Relaxed point defects in Cu6GeSi2S9 (Cc)

Each is one defect in a periodic cell, named by the atoms that it adds and removes. Nearby atoms may have rearranged, and its site needn't be the most stable one. Unless it was free, the lattice is the bulk crystal's, which may come from another functional.

One Ge vacancy (Cu36Ge5S54Si12, charge -1, atomic moments summing to 0.8 μB), relaxed in r2SCAN:
107
Lattice="-9.5217 5.5683 0.0095 -9.5217 -5.5683 0.0095 0.2939 0 18.0368" pbc="T T T"
S -9.382 -4.524 0.041
S -6.334 0.976 0.022
Cu -13.699 -0.95 0.637
Cu -7.152 -1.05 0.647
Ge -10.567 1 0.6
Ge -4.207 0.964 0.62
Cu -10.387 4.755 0.629
Cu -10.485 -2.778 0.718
Cu -13.804 2.897 0.732
Cu -7.262 2.947 0.701
S -16.831 0.864 2.888
S -10.498 -2.616 3.03
S -13.594 -0.901 2.989
S -7.246 -0.92 3.004
S -10.471 0.875 2.956
S -4.122 0.879 2.967
S -13.677 2.935 3.032
S -7.346 2.951 3.016
S -10.377 4.67 2.983
Si -11.581 -0.913 3.608
Si -5.232 -0.921 3.605
Si -8.318 4.759 3.578
Cu -8.284 -2.856 3.742
Cu -14.705 0.978 3.735
Cu -8.252 0.995 3.738
Cu -1.898 0.975 3.733
Cu -11.462 2.816 3.733
Cu -5.17 2.805 3.732
S -11.501 -0.832 5.862
S -5.151 -0.835 5.852
S -8.337 4.722 5.869
S -8.345 -2.886 6.026
S -14.586 0.93 6.03
S -8.246 0.929 6.033
S -1.89 0.928 6.022
S -11.507 2.678 6.014
S -5.156 2.682 6.015
Si -9.379 -4.618 6.599
Si -12.568 0.968 6.604
Si -6.219 0.97 6.595
Cu -6.138 -2.755 6.722
Cu -12.47 -2.749 6.738
Cu -9.329 -0.956 6.745
Cu -2.973 -0.959 6.734
Cu -15.685 -0.947 6.737
Cu -9.311 2.82 6.739
S -9.27 -4.681 8.833
S -12.441 0.886 8.834
S -6.091 0.887 8.824
S -12.469 -2.766 8.991
S -6.119 -2.77 8.978
S -15.7 -0.979 9.009
S -9.351 -0.978 9.017
S -3.007 -0.983 9.002
S -9.299 2.797 8.991
Ge -13.582 -0.974 9.623
Ge -7.228 -0.979 9.611
Ge -10.406 4.594 9.614
Cu -3.94 0.931 9.746
Cu -10.326 -2.866 9.774
Cu -16.635 0.929 9.761
Cu -10.291 0.929 9.76
Cu -13.501 2.698 9.782
Cu -7.15 2.702 9.764
S -13.5 -0.886 11.976
S -7.152 -0.883 11.98
S -3.902 0.895 12.039
S -7.177 2.615 12.044
S -10.32 4.684 11.978
S -10.351 -2.949 12.056
S -16.598 0.899 12.051
S -10.255 0.9 12.056
S -13.526 2.612 12.059
Si -14.585 0.9 12.694
Si -8.236 0.912 12.667
Si -1.884 0.904 12.652
Cu -8.147 -2.795 12.779
Cu -11.307 -0.989 12.78
Cu -4.947 -0.987 12.775
Cu -11.326 2.783 12.783
Cu -4.975 2.781 12.755
Cu -8.117 4.578 12.784
S -14.514 0.809 14.894
S -8.153 0.822 14.907
S -1.806 0.825 14.895
S -8.2 -2.7 15.045
S -4.99 2.872 15.005
S -11.264 -0.934 15.066
S -4.901 -0.925 15.055
S -11.341 2.877 15.053
S -8.066 4.639 15.051
Si -2.873 -0.98 15.64
Si -9.242 -0.973 15.655
Cu -12.355 -2.823 15.773
Cu -6.036 -2.739 15.806
Si -15.572 -1.007 15.766
Cu -12.355 0.954 15.783
Cu -5.944 0.979 15.798
Cu -9.134 2.763 15.768
Cu -9.184 -4.628 15.899
S -15.513 -0.792 17.838
S -9.124 -0.891 17.873
S -2.758 -0.916 17.87
S -6.043 -2.932 17.976
S -12.318 -2.806 18.021
S -12.408 0.994 18.047
S -9.135 2.781 18.02

One interstitial S atom (Cu36Ge6S55Si12, charge -2), loosely relaxed in r2SCAN:
109
Lattice="-9.5217 5.5683 0.0095 -9.5217 -5.5683 0.0095 0.2939 0 18.0368" pbc="T T T"
S -6.222 -2.855 0.019
Ge -10.533 0.949 0.606
Ge -16.914 0.972 0.607
Cu -10.49 -2.733 0.749
Cu -13.589 -0.912 0.706
Cu -7.237 -0.918 0.696
Cu -7.266 2.852 0.744
Ge -4.154 0.938 0.779
Cu -10.297 4.556 0.752
Cu -13.851 2.294 1.283
S -3.904 -1.104 1.574
S -10.481 -2.623 3.039
S -13.579 -0.922 3.01
S -7.168 -0.912 2.992
S -16.924 0.837 2.989
S -10.468 0.871 2.971
S -7.441 2.96 3.03
S -10.558 4.668 3.03
S -4.32 1.243 3.275
Si -5.039 -0.879 3.384
Si -11.569 -0.924 3.62
S -13.86 2.596 3.562
Si -8.538 4.649 3.612
Cu -8.274 -2.731 3.738
Cu -8.261 0.93 3.727
Cu -2.072 1.067 3.738
Cu -11.573 2.728 3.77
Cu -14.873 0.632 3.986
Cu -5.399 3.084 3.982
S -11.507 -0.837 5.866
S -5.169 -0.814 5.871
S -8.391 4.731 5.867
S -8.313 -2.901 6.009
S -8.229 0.939 6.017
S -1.903 0.937 6.029
S -11.512 2.663 6.078
S -14.633 0.858 6.242
S -5.206 2.736 6.204
Si -9.407 -4.585 6.597
Si -6.202 0.936 6.615
Cu -12.472 -2.745 6.724
Cu -6.111 -2.707 6.742
Cu -9.313 -0.959 6.668
Cu -3.022 -0.946 6.717
Si -12.573 0.952 6.656
Cu -9.303 2.8 6.742
Cu -15.823 -0.973 6.871
S -9.266 -4.662 8.815
S -9.326 -0.953 8.939
S -12.419 0.886 8.876
S -6.122 0.894 8.854
S -6.134 -2.765 8.995
S -12.483 -2.744 8.978
S -3.004 -0.978 8.984
S -9.275 2.815 8.986
S -15.731 -0.964 9.139
Ge -13.587 -0.964 9.65
Ge -7.23 -0.966 9.616
Ge -10.402 4.609 9.575
Cu -10.321 -2.827 9.667
Cu -10.265 0.931 9.719
Cu -3.963 0.936 9.675
Cu -16.666 0.969 9.806
Cu -13.502 2.707 9.756
Cu -7.157 2.687 9.823
S -10.288 -2.863 11.929
S -10.293 4.749 11.889
S -13.479 -0.856 12.005
S -7.119 -0.856 11.97
S -10.217 0.894 12.003
S -3.9 0.951 11.955
S -13.518 2.63 12.024
S -16.596 0.931 12.093
S -7.167 2.633 12.085
Si -1.858 1.01 12.501
Cu -11.281 2.816 12.591
Cu -4.916 -0.957 12.718
Si -14.572 0.936 12.68
Si -8.219 0.914 12.671
Cu -8.135 -2.745 12.788
Cu -11.277 -0.971 12.769
Cu -4.963 2.8 12.775
Cu -8.121 4.596 12.771
S -1.746 0.889 14.642
S -11.28 2.829 14.832
S -14.485 0.843 14.912
S -8.112 0.826 14.898
S -11.221 -0.945 15.047
S -4.831 -0.943 14.976
S -4.965 2.894 15.038
S -8.11 -2.662 15.053
S -8.066 4.636 15.055
Si -2.745 -0.964 15.409
Si -15.562 -0.975 15.649
Si -9.201 -0.965 15.646
Cu -9.118 -4.581 15.724
Cu -12.289 0.988 15.722
Cu -9.158 2.742 15.72
Cu -12.265 -2.848 15.771
Cu -5.891 -2.78 15.8
Cu -5.889 0.934 15.762
S -2.288 -0.522 17.31
S -15.459 -0.897 17.866
S -9.088 -0.928 17.857
S -9.187 -4.613 18.02
S -12.33 -2.796 18.027
S -12.35 0.988 17.995
S -5.968 0.998 18.015
S -9.105 2.707 17.973

One interstitial S atom (Cu36Ge6S55Si12, charge -1, atomic moments summing to 0.8 μB), loosely relaxed in r2SCAN:
109
Lattice="-9.5217 5.5683 0.0095 -9.5217 -5.5683 0.0095 0.2939 0 18.0368" pbc="T T T"
Ge -10.529 0.949 0.608
Ge -16.912 0.959 0.598
Cu -10.491 -2.732 0.743
Cu -13.599 -0.929 0.694
Cu -7.251 -0.925 0.711
Ge -4.159 0.903 0.702
Cu -7.286 2.83 0.735
Cu -10.311 4.573 0.761
Cu -13.861 2.327 1.259
S -3.921 -1.124 1.672
S -10.483 -2.627 3.033
S -13.568 -0.912 2.994
S -7.181 -0.908 3.005
S -16.937 0.836 2.979
S -10.465 0.865 2.969
S -7.429 2.958 3.026
S -10.551 4.658 3.039
S -4.296 1.247 3.227
Si -5.074 -0.859 3.454
S -13.842 2.575 3.538
Si -11.56 -0.927 3.627
Si -8.531 4.64 3.626
Cu -8.283 -2.735 3.741
Cu -8.263 0.942 3.734
Cu -2.072 1.066 3.741
Cu -11.552 2.715 3.805
Cu -14.865 0.643 3.975
Cu -5.359 3.072 3.952
S -11.5 -0.838 5.869
S -5.151 -0.816 5.867
S -8.372 4.735 5.872
S -8.314 -2.896 6.007
S -8.225 0.939 6.017
S -1.897 0.939 6.025
S -11.495 2.665 6.094
S -14.627 0.881 6.216
S -5.184 2.721 6.168
Si -9.401 -4.583 6.603
Si -6.203 0.937 6.616
Cu -12.465 -2.745 6.735
Cu -6.118 -2.697 6.74
Cu -9.307 -0.957 6.684
Cu -3.003 -0.943 6.723
Si -12.561 0.953 6.659
Cu -9.281 2.807 6.747
Cu -15.771 -0.978 6.851
S -9.264 -4.66 8.817
S -6.113 0.897 8.845
S -12.422 0.889 8.871
S -6.131 -2.759 8.991
S -12.477 -2.747 8.983
S -3.003 -0.973 8.988
S -9.332 -0.95 8.95
S -9.279 2.812 8.99
S -15.724 -0.964 9.114
Ge -13.582 -0.966 9.645
Ge -7.231 -0.963 9.615
Ge -10.4 4.61 9.58
Cu -10.318 -2.827 9.683
Cu -10.27 0.934 9.738
Cu -3.959 0.939 9.689
Cu -16.658 0.965 9.793
Cu -13.502 2.714 9.757
Cu -7.157 2.697 9.81
S -10.292 -2.868 11.944
S -10.296 4.742 11.899
S -13.481 -0.86 11.994
S -7.118 -0.856 11.964
S -10.222 0.899 12.019
S -3.897 0.948 11.967
S -13.512 2.63 12.026
S -16.595 0.929 12.079
S -7.164 2.636 12.073
Si -1.856 1.002 12.512
Cu -11.287 2.812 12.63
Cu -4.913 -0.96 12.715
Si -14.573 0.936 12.668
Si -8.217 0.919 12.66
Cu -8.133 -2.748 12.78
Cu -11.279 -0.972 12.768
Cu -4.963 2.799 12.77
Cu -8.116 4.596 12.765
S -1.754 0.891 14.665
S -14.487 0.844 14.904
S -8.12 0.829 14.891
S -11.287 2.854 14.874
S -8.122 -2.662 15.047
S -11.228 -0.933 15.048
S -4.849 -0.934 14.975
S -4.968 2.891 15.034
S -8.064 4.639 15.048
Si -2.772 -0.943 15.417
Si -15.562 -0.974 15.637
Si -9.206 -0.961 15.637
Cu -9.121 -4.582 15.724
Cu -12.289 1.001 15.729
Cu -9.149 2.748 15.72
Cu -12.269 -2.835 15.764
Cu -5.91 -2.779 15.782
Cu -5.903 0.938 15.755
S -2.346 -0.558 17.364
S -15.469 -0.913 17.861
S -9.098 -0.925 17.855
S -9.187 -4.61 18.014
S -12.331 -2.809 18.016
S -5.942 -2.848 18.039
S -12.353 0.977 18.003
S -5.983 0.975 18.007
S -9.121 2.716 17.972

One interstitial Cu atom (Cu37Ge6S54Si12, charge +1), relaxed in r2SCAN:
109
Lattice="-9.5217 5.5683 0.0095 -9.5217 -5.5683 0.0095 0.2939 0 18.0368" pbc="T T T"
Ge -4.226 0.99 0.548
Ge -16.918 0.969 0.577
Ge -10.571 0.971 0.58
Cu -10.479 -2.718 0.743
Cu -13.636 -0.937 0.735
Cu -7.293 -0.945 0.708
Cu -13.65 2.858 0.74
Cu -7.307 2.851 0.724
Cu -10.47 4.626 0.708
S -16.836 0.85 2.944
S -10.485 0.866 2.947
S -4.144 0.892 2.899
S -10.503 -2.64 3.021
S -13.602 -0.908 3.032
S -7.261 -0.914 3.001
S -7.346 2.928 3
S -13.688 2.952 3.018
S -10.447 4.649 3
Si -11.573 -0.925 3.6
Si -5.234 -0.894 3.55
Si -8.426 4.631 3.577
Cu -8.299 -2.798 3.719
Cu -14.638 1.001 3.719
Cu -8.286 0.986 3.728
Cu -1.949 0.986 3.715
Cu -11.504 2.776 3.742
Cu -5.157 2.785 3.739
S -5.092 -0.66 5.771
S -8.396 4.705 5.83
S -11.491 -0.881 5.854
S -8.441 -2.95 5.991
S -8.259 0.916 6.014
S -2 0.871 5.997
S -14.552 0.996 6.018
S -11.494 2.636 6.009
S -5.216 2.781 6.01
Si -9.512 -4.657 6.575
Si -12.516 0.913 6.625
Si -6.244 1.043 6.585
Cu -12.527 -2.772 6.707
Cu -9.317 -0.966 6.741
Cu -15.765 -0.852 6.749
Cu -9.313 2.793 6.732
Cu -2.976 -1.043 6.765
Cu -5.174 -2.473 6.983
Cu -7.022 -3.986 7.375
S -9.3 -4.714 8.804
S -12.415 0.843 8.838
S -6.084 0.904 8.803
S -12.47 -2.793 8.958
S -15.695 -1.008 9.016
S -9.358 -1.012 8.996
S -3.008 -0.993 9.02
S -9.295 2.783 8.978
S -6.074 -2.727 9.054
Ge -13.569 -1.012 9.63
Ge -7.255 -0.913 9.623
Ge -10.411 4.558 9.649
Cu -3.944 0.926 9.746
Cu -10.335 -2.897 9.762
Cu -16.6 0.9 9.786
Cu -10.258 0.907 9.755
Cu -13.408 2.642 9.79
Cu -7.163 2.677 9.772
S -10.36 -2.957 12.033
S -13.507 -0.894 11.973
S -7.158 -0.879 11.964
S -10.27 0.895 12.036
S -3.923 0.897 12.03
S -7.182 2.618 12.041
S -10.33 4.675 11.987
S -16.62 0.905 12.054
S -13.526 2.61 12.055
Si -1.906 0.908 12.641
Si -14.594 0.903 12.657
Si -8.256 0.916 12.652
Cu -8.169 -2.776 12.766
Cu -11.308 -1.004 12.756
Cu -4.96 -0.997 12.752
Cu -11.331 2.775 12.777
Cu -4.987 2.775 12.765
Cu -8.133 4.573 12.76
S -14.533 0.826 14.887
S -8.186 0.832 14.881
S -1.837 0.83 14.874
S -8.197 -2.686 15.029
S -11.284 -0.936 15.033
S -4.938 -0.941 15.029
S -11.371 2.879 15.039
S -5.02 2.876 15.028
S -8.109 4.63 15.039
Si -15.606 -0.981 15.623
Si -9.262 -0.974 15.615
Si -2.914 -0.975 15.607
Cu -12.342 -2.821 15.748
Cu -5.998 -2.824 15.748
Cu -6.01 0.95 15.744
Cu -9.181 -4.613 15.753
Cu -12.356 0.95 15.759
Cu -9.173 2.747 15.752
S -15.486 -0.902 17.844
S -9.144 -0.901 17.836
S -2.799 -0.89 17.827
S -9.225 -4.608 18.015
S -12.329 -2.794 17.995
S -5.983 -2.811 17.995
S -12.398 0.963 18.021
S -6.056 0.958 18.003
S -9.162 2.758 17.999

One interstitial Si atom (Cu36Ge6S54Si13, charge +2), relaxed in r2SCAN:
109
Lattice="-9.5217 5.5683 0.0095 -9.5217 -5.5683 0.0095 0.2939 0 18.0368" pbc="T T T"
Cu -13.661 -1.083 0.628
Ge -4.214 0.982 0.594
Cu -13.681 3.012 0.644
Cu -7.284 -0.89 0.732
Ge -16.771 0.968 0.66
Ge -10.438 0.968 0.651
Cu -7.322 2.853 0.743
Cu -10.379 4.673 0.747
Cu -10.392 -2.74 0.754
Si -14.368 0.963 1.553
S -10.518 -2.651 3.027
S -7.271 -0.922 3.018
S -10.465 0.874 2.996
S -4.132 0.883 2.962
S -7.359 2.976 3.016
S -10.444 4.642 3.029
S -13.561 -0.968 3.056
S -16.968 0.915 3.132
S -13.635 3.017 3.051
Si -11.5 -0.932 3.687
Si -5.279 -0.85 3.669
Si -8.448 4.654 3.712
Cu -8.247 1.008 3.76
Cu -1.935 0.968 3.759
Cu -5.209 2.74 3.766
Cu -11.444 2.761 3.802
Cu -8.39 -2.729 3.861
Cu -14.628 1.001 3.853
S -11.499 -0.847 5.895
S -5.164 -0.837 5.877
S -8.35 4.706 5.928
S -8.26 0.928 6.033
S -1.908 0.931 6.03
S -11.526 2.679 6.042
S -5.165 2.676 6.024
S -8.349 -2.886 6.097
S -14.599 0.921 6.084
Si -6.242 0.977 6.636
Si -9.415 -4.607 6.66
Cu -12.486 -2.75 6.75
Cu -6.136 -2.742 6.749
Cu -2.983 -0.951 6.743
Si -12.562 0.966 6.656
Cu -15.686 -0.974 6.763
Cu -9.333 -0.945 6.778
Cu -9.333 2.801 6.762
S -6.105 0.896 8.838
S -9.289 -4.68 8.865
S -12.456 0.888 8.854
S -12.471 -2.768 8.991
S -6.127 -2.763 8.993
S -15.718 -0.967 9.02
S -9.372 -0.968 9.031
S -3.026 -0.973 8.998
S -9.308 2.796 9.004
Ge -13.597 -0.988 9.616
Ge -7.249 -0.977 9.616
Ge -10.431 4.583 9.618
Cu -3.955 0.937 9.743
Cu -10.334 -2.858 9.783
Cu -16.656 0.941 9.756
Cu -10.31 0.937 9.767
Cu -13.506 2.711 9.777
Cu -7.16 2.715 9.764
S -13.501 -0.868 11.959
S -7.153 -0.875 11.965
S -16.626 0.91 12.039
S -3.912 0.897 12.028
S -13.526 2.632 12.045
S -7.177 2.622 12.033
S -10.34 4.688 11.965
S -10.354 -2.933 12.052
S -10.274 0.908 12.054
Si -14.602 0.923 12.611
Si -8.248 0.918 12.625
Si -1.892 0.92 12.616
Cu -4.959 -0.985 12.745
Cu -4.975 2.78 12.706
Cu -8.142 4.575 12.716
Cu -8.157 -2.78 12.754
Cu -11.307 -0.987 12.77
Cu -11.338 2.784 12.776
S -14.542 0.814 14.853
S -8.168 0.83 14.879
S -1.799 0.828 14.867
S -8.21 -2.687 15.021
S -4.915 -0.92 15.026
S -4.998 2.847 14.965
S -8.119 4.615 14.989
S -11.279 -0.937 15.06
S -11.365 2.876 15.05
Si -15.609 -1.022 15.52
Si -9.242 -0.959 15.6
Si -2.888 -0.953 15.573
Cu -12.34 -2.83 15.711
Cu -6.004 -2.803 15.654
Cu -12.369 0.947 15.672
Cu -5.996 0.956 15.742
Cu -9.151 2.745 15.726
Cu -9.133 -4.629 15.769
S -15.509 -0.988 17.713
S -9.124 -0.906 17.847
S -2.718 -0.827 17.814
S -6.013 -2.696 17.883
S -9.087 -4.602 18.035
S -12.243 -2.861 17.969
S -12.322 0.969 17.995
S -6.028 0.986 18.005
S -9.158 2.786 17.976

One interstitial Si atom (Cu36Ge6S54Si13, charge +1, atomic moments summing to 0.8 μB), loosely relaxed in r2SCAN:
109
Lattice="-9.5217 5.5683 0.0095 -9.5217 -5.5683 0.0095 0.2939 0 18.0368" pbc="T T T"
Cu -13.693 -1.037 0.629
Ge -10.452 0.969 0.617
Ge -4.213 0.988 0.591
Cu -13.709 2.992 0.648
Cu -7.252 -0.914 0.741
Ge -16.824 0.945 0.66
Cu -10.403 -2.723 0.753
Cu -7.304 2.874 0.752
Cu -10.374 4.673 0.761
Si -14.531 0.977 1.519
S -10.507 -2.636 3.03
S -7.268 -0.892 3.029
S -10.474 0.875 2.973
S -4.127 0.894 2.959
S -7.35 3.015 3.028
S -10.424 4.649 3.047
S -13.567 -0.965 3.075
S -13.646 3.036 3.06
S -17.003 0.966 3.321
Si -11.518 -0.926 3.672
Si -5.267 -0.841 3.667
Cu -8.254 1.047 3.744
Cu -14.685 1.012 3.837
Cu -1.929 0.978 3.751
Cu -5.2 2.747 3.77
Cu -11.449 2.77 3.786
Si -8.431 4.691 3.766
Cu -8.422 -2.636 3.938
S -11.497 -0.842 5.893
S -5.166 -0.829 5.883
S -8.258 0.929 6.026
S -1.906 0.935 6.03
S -11.524 2.675 6.037
S -5.17 2.679 6.03
S -8.371 4.682 5.99
S -14.596 0.924 6.085
S -8.364 -2.87 6.175
Si -12.563 0.964 6.648
Si -6.243 0.978 6.631
Si -9.418 -4.61 6.678
Cu -12.486 -2.749 6.744
Cu -2.983 -0.95 6.733
Cu -6.129 -2.742 6.751
Cu -15.69 -0.966 6.765
Cu -9.349 -0.914 6.8
Cu -9.347 2.771 6.789
S -6.114 0.892 8.835
S -9.295 -4.687 8.884
S -12.453 0.885 8.851
S -12.467 -2.762 8.985
S -6.125 -2.764 8.998
S -15.719 -0.971 9.024
S -3.022 -0.987 8.988
S -9.313 2.784 9.026
S -9.374 -0.963 9.053
Ge -13.597 -0.986 9.612
Ge -7.248 -0.98 9.62
Ge -10.433 4.576 9.622
Cu -3.954 0.932 9.693
Cu -10.334 -2.86 9.787
Cu -16.656 0.94 9.755
Cu -10.32 0.931 9.789
Cu -13.504 2.705 9.778
Cu -7.159 2.71 9.76
S -13.496 -0.876 11.945
S -7.154 -0.877 11.968
S -16.615 0.903 12.036
S -3.903 0.879 11.981
S -13.518 2.626 12.043
S -7.178 2.614 12.028
S -10.341 4.683 11.963
S -10.354 -2.942 12.053
S -10.269 0.899 12.071
Si -14.591 0.915 12.61
Si -8.244 0.915 12.641
Si -1.898 0.912 12.614
Cu -8.152 -2.786 12.747
Cu -4.957 -0.986 12.734
Cu -4.963 2.764 12.654
Cu -8.144 4.57 12.703
Cu -11.311 -0.997 12.77
Cu -11.331 2.782 12.779
S -14.52 0.785 14.83
S -8.155 0.823 14.889
S -1.79 0.82 14.858
S -4.956 2.809 14.903
S -8.191 -2.699 15.011
S -4.896 -0.916 15.009
S -11.348 2.877 15.048
S -8.098 4.594 14.968
S -11.26 -0.947 15.056
Si -15.578 -1.075 15.487
Cu -5.972 -2.825 15.595
Si -9.226 -0.976 15.607
Si -2.88 -0.959 15.581
Cu -9.115 -4.647 15.743
Cu -12.323 -2.838 15.725
Cu -12.357 0.945 15.675
Cu -5.973 0.957 15.75
Cu -9.138 2.741 15.745
S -15.487 -1.021 17.624
S -6.011 -2.703 17.826
S -9.095 -0.909 17.847
S -2.726 -0.836 17.819
S -9.14 -4.594 18.003
S -12.262 -2.834 17.983
S -12.312 0.968 17.974
S -6.026 0.988 18.013
S -9.142 2.792 17.994

One interstitial Ge atom (Cu36Ge7S54Si12, charge +2), loosely relaxed in r2SCAN:
109
Lattice="-9.5217 5.5683 0.0095 -9.5217 -5.5683 0.0095 0.2939 0 18.0368" pbc="T T T"
Ge -4.246 0.986 0.518
Ge -16.93 0.979 0.564
Ge -10.577 0.973 0.574
Cu -10.496 -2.718 0.72
Cu -13.646 -0.94 0.712
Cu -7.302 -0.941 0.709
Cu -7.324 2.85 0.729
Cu -13.655 2.861 0.732
Cu -10.478 4.63 0.66
S -16.874 0.85 2.932
S -10.509 0.865 2.946
S -4.206 0.878 2.866
S -10.494 4.64 2.944
S -10.548 -2.656 2.995
S -13.618 -0.922 3.01
S -7.313 -0.93 2.997
S -7.383 2.923 3.003
S -13.714 2.951 3.011
Si -5.284 -0.906 3.523
Si -8.479 4.63 3.539
Si -11.59 -0.929 3.577
Cu -14.662 0.987 3.631
Cu -2.015 0.968 3.627
Cu -8.364 -2.81 3.714
Cu -8.317 0.977 3.725
Cu -11.528 2.777 3.734
Cu -5.189 2.786 3.69
S -11.489 -0.898 5.85
S -5.178 -0.719 5.768
S -8.5 4.742 5.776
S -14.479 0.947 5.937
S -2.181 0.883 5.893
S -8.557 -2.957 5.973
S -8.294 0.921 6.011
S -11.499 2.665 6.003
S -5.249 2.735 5.964
Si -9.721 -4.664 6.464
Si -12.453 0.909 6.606
Si -6.285 1.014 6.585
Cu -12.588 -2.749 6.716
Cu -3.071 -1.052 6.745
Cu -9.329 -0.962 6.74
Cu -9.316 2.819 6.704
Cu -15.536 -0.931 6.846
Cu -5.317 -2.6 6.913
Ge -16.594 1.233 7.591
S -9.492 -4.692 8.675
S -12.389 0.833 8.825
S -6.089 0.949 8.802
S -12.449 -2.822 8.957
S -9.36 -1.003 8.997
S -3.03 -1.027 9.01
S -9.272 2.808 8.95
S -5.985 -2.556 9.065
S -15.62 -0.977 9.144
Ge -10.432 4.553 9.619
Ge -13.464 -1.032 9.707
Ge -7.29 -0.812 9.683
Cu -3.945 0.905 9.737
Cu -10.327 -2.876 9.782
Cu -10.231 0.937 9.75
Cu -7.17 2.705 9.803
Cu -13.348 2.592 9.862
Cu -15.951 1.063 10.043
S -10.31 -2.959 12.033
S -13.437 -0.907 12.039
S -7.142 -0.86 11.994
S -10.245 0.918 12.03
S -3.9 0.904 12.018
S -10.305 4.694 11.951
S -13.499 2.616 12.099
S -7.162 2.625 12.061
S -16.561 0.91 12.159
Si -1.883 0.916 12.635
Si -14.532 0.896 12.742
Si -8.245 0.936 12.686
Cu -8.136 -2.749 12.788
Cu -11.233 -0.997 12.772
Cu -4.942 -0.978 12.759
Cu -11.292 2.81 12.774
Cu -4.966 2.772 12.779
Cu -8.133 4.566 12.761
S -8.174 0.841 14.898
S -1.821 0.832 14.86
S -8.179 -2.677 15.045
S -11.263 -0.927 15.038
S -4.935 -0.933 15.026
S -14.486 0.824 14.951
S -11.353 2.894 15.033
S -5.005 2.879 15.037
S -8.095 4.641 15.038
Si -15.596 -0.983 15.642
Si -9.248 -0.968 15.632
Si -2.908 -0.968 15.601
Cu -9.175 -4.607 15.745
Cu -12.317 -2.82 15.729
Cu -6.003 0.957 15.744
Cu -9.158 2.757 15.746
Cu -5.979 -2.821 15.754
Cu -12.313 0.964 15.773
S -9.145 -0.9 17.849
S -2.806 -0.891 17.817
S -15.498 -0.904 17.859
S -9.233 -4.598 18
S -12.343 -2.798 17.977
S -5.988 -2.803 17.999
S -12.403 0.966 18.025
S -6.078 0.963 17.996
S -9.169 2.756 17.989

One interstitial Ge atom (Cu36Ge7S54Si12, charge +1, atomic moments summing to 0.8 μB), relaxed in r2SCAN:
109
Lattice="-9.5217 5.5683 0.0095 -9.5217 -5.5683 0.0095 0.2939 0 18.0368" pbc="T T T"
Ge -4.242 0.983 0.519
Ge -16.931 0.977 0.573
Ge -10.575 0.984 0.585
Cu -10.5 -2.727 0.73
Cu -13.639 -0.939 0.659
Cu -7.299 -0.946 0.712
Cu -13.653 2.86 0.734
Cu -7.316 2.854 0.701
Cu -10.493 4.631 0.695
S -16.873 0.858 2.936
S -10.501 0.875 2.945
S -4.196 0.892 2.856
S -10.547 -2.642 3.001
S -13.61 -0.885 2.954
S -7.301 -0.927 2.995
S -7.403 2.944 2.972
S -13.703 2.957 3.007
S -10.5 4.652 2.968
Si -5.27 -0.898 3.525
Si -11.597 -0.914 3.57
Cu -14.664 1 3.638
Cu -2.016 0.986 3.643
Cu -5.196 2.82 3.589
Si -8.484 4.643 3.56
Cu -8.359 -2.801 3.724
Cu -8.301 0.99 3.71
Cu -11.522 2.778 3.746
S -5.161 -0.69 5.737
S -11.489 -0.874 5.827
S -5.222 2.803 5.844
S -8.496 4.747 5.782
S -2.17 0.899 5.907
S -14.461 0.971 5.934
S -8.551 -2.949 5.98
S -8.256 0.935 5.985
S -11.475 2.674 6.012
Si -9.704 -4.658 6.482
Si -6.232 1.092 6.542
Si -12.444 0.926 6.616
Cu -12.603 -2.72 6.695
Cu -3.064 -1.042 6.743
Cu -9.326 -0.942 6.702
Cu -9.285 2.813 6.71
Cu -5.294 -2.568 6.913
Cu -15.438 -0.915 6.886
Ge -16.56 1.27 7.622
S -9.493 -4.716 8.689
S -5.981 1.035 8.657
S -12.408 0.854 8.833
S -12.449 -2.81 8.935
S -9.431 -1.051 8.934
S -6.102 -2.503 9.02
S -3.038 -1.063 9.011
S -9.282 2.772 8.957
S -15.621 -0.972 9.165
Ge -10.435 4.522 9.614
Ge -13.462 -1.032 9.699
Cu -3.9 0.894 9.71
Cu -10.34 -2.907 9.782
Ge -7.385 -0.63 9.77
Cu -10.216 0.884 9.756
Cu -13.509 2.585 9.819
Cu -7.166 2.659 9.781
Cu -15.886 1.105 10.054
S -10.336 -2.983 12.034
S -13.432 -0.91 12.037
S -10.215 0.893 12.044
S -3.907 0.88 11.999
S -10.303 4.664 11.952
S -13.51 2.606 12.084
S -7.15 2.559 12.055
S -7.181 -0.96 12.241
S -16.571 0.881 12.157
Si -1.894 0.883 12.621
Si -14.54 0.887 12.73
Si -8.216 0.863 12.743
Cu -11.23 -1.004 12.773
Cu -4.948 -0.983 12.772
Cu -11.298 2.767 12.762
Cu -4.958 2.759 12.766
Cu -8.109 4.505 12.755
Cu -8.218 -2.861 12.884
S -14.487 0.822 14.946
S -1.829 0.819 14.856
S -11.257 -0.936 15.044
S -4.926 -0.935 15.044
S -8.204 0.859 14.962
S -11.362 2.889 15.025
S -5.016 2.872 15.032
S -8.095 4.635 15.033
S -8.193 -2.7 15.133
Si -15.595 -0.984 15.632
Si -2.906 -0.973 15.607
Cu -12.326 -2.827 15.705
Si -9.25 -0.971 15.664
Cu -6.013 0.949 15.744
Cu -9.196 -4.644 15.759
Cu -5.966 -2.822 15.757
Cu -12.31 0.957 15.761
Cu -9.188 2.783 15.76
S -15.498 -0.9 17.847
S -2.803 -0.892 17.823
S -9.156 -0.898 17.878
S -9.236 -4.613 18.016
S -12.338 -2.809 17.955
S -5.985 -2.809 18.005
S -12.393 0.976 18.013
S -6.073 0.956 17.996
S -9.175 2.772 18
